Relaxed structures: R-3m SrCN2(01-12) on F-43m GaAs(110)

1 cell of SrCN2(01-12) on 1 of GaAs(110), with [2-1-10] along [1-10]; the film is strained by +2.1% and +1.1% in the plane and +0.7% along its normal. The learned potential PET-MAD placed the film on the substrate, for up to three pairs of terminations. DFT then relaxed up to 6 Å on each side of the interface, with the rest of the substrate held and the rest of the film rigid, and the same atoms of each slab alone.

The interface (12 As, 6 C, 12 Ga, 12 N and 6 Sr atoms), relaxed in r2SCAN+rVV10:
48
Lattice="3.9949 0 0 0 5.6497 0 0 0 53.76" pbc="T T F"
As 3.987 1.229 6.631
Ga 1.99 2.421 7.3
Ga 3.994 0.015 8.784
As 1.995 4.246 8.884
As 3.994 1.387 10.85
Ga 1.997 2.811 10.882
Ga 0 0 12.864
As 1.998 4.237 12.864
As 0 1.412 14.861
Ga 1.998 2.825 14.861
Ga 0 0 16.858
As 1.998 4.237 16.858
As 0 1.412 18.856
Ga 1.998 2.825 18.856
Ga 0 0 20.854
As 1.998 4.237 20.854
As 0 1.412 22.851
Ga 1.998 2.825 22.851
As 1.998 4.243 24.832
Ga 0.001 0.005 24.863
Ga 1.998 2.852 26.83
As 0.001 1.437 26.87
Ga 0.001 5.49 28.72
As 1.999 4.125 28.874
N 0.002 0.583 30.776
Sr 2 2.264 31.332
C 0.002 5.147 31.392
N 0.002 4.06 31.939
N 2 2.087 33.957
C 2 0.963 34.466
Sr 0.003 3.78 34.483
N 2 5.49 34.976
N 0.003 3.543 37.034
C 0.004 2.452 37.6
Sr 2 5.276 37.598
N 0.005 1.361 38.164
N 2 4.984 40.174
Sr 0.003 1.067 40.738
C 2.002 3.893 40.74
N 2.003 2.802 41.304
N 0 0.887 43.377
C 0 5.382 43.8
Sr 1.998 2.547 43.893
N 0 4.23 44.225
N 1.996 2.631 46.574
C 1.995 1.421 46.846
Sr 3.993 4.302 46.789
N 1.994 0.221 47.069

The strained slab of R-3m SrCN2(01-12) alone (6 C, 12 N and 6 Sr atoms), relaxed in r2SCAN+rVV10:
24
Lattice="3.9949 0 0 0 5.6497 0 0 0 30.24" pbc="T T F"
N 0.005 0.491 7.254
Sr 2.003 2.061 7.524
C 0.004 4.941 7.487
N 0.005 3.729 7.745
N 2.002 2.153 10.083
Sr 0.005 3.829 10.417
C 2.002 0.998 10.51
N 2.002 5.49 10.924
N 0.005 3.574 12.988
C 0.006 2.483 13.554
Sr 2.002 5.307 13.553
N 0.007 1.391 14.119
N 2.002 5.015 16.128
Sr 0.005 1.098 16.693
C 2.004 3.924 16.694
N 2.005 2.833 17.259
N 0.002 0.917 19.331
Sr 2 2.578 19.847
C 0.002 5.413 19.755
N 0.002 4.261 20.18
N 1.998 2.661 22.529
Sr 0 4.333 22.743
C 1.997 1.452 22.8
N 1.996 0.252 23.023
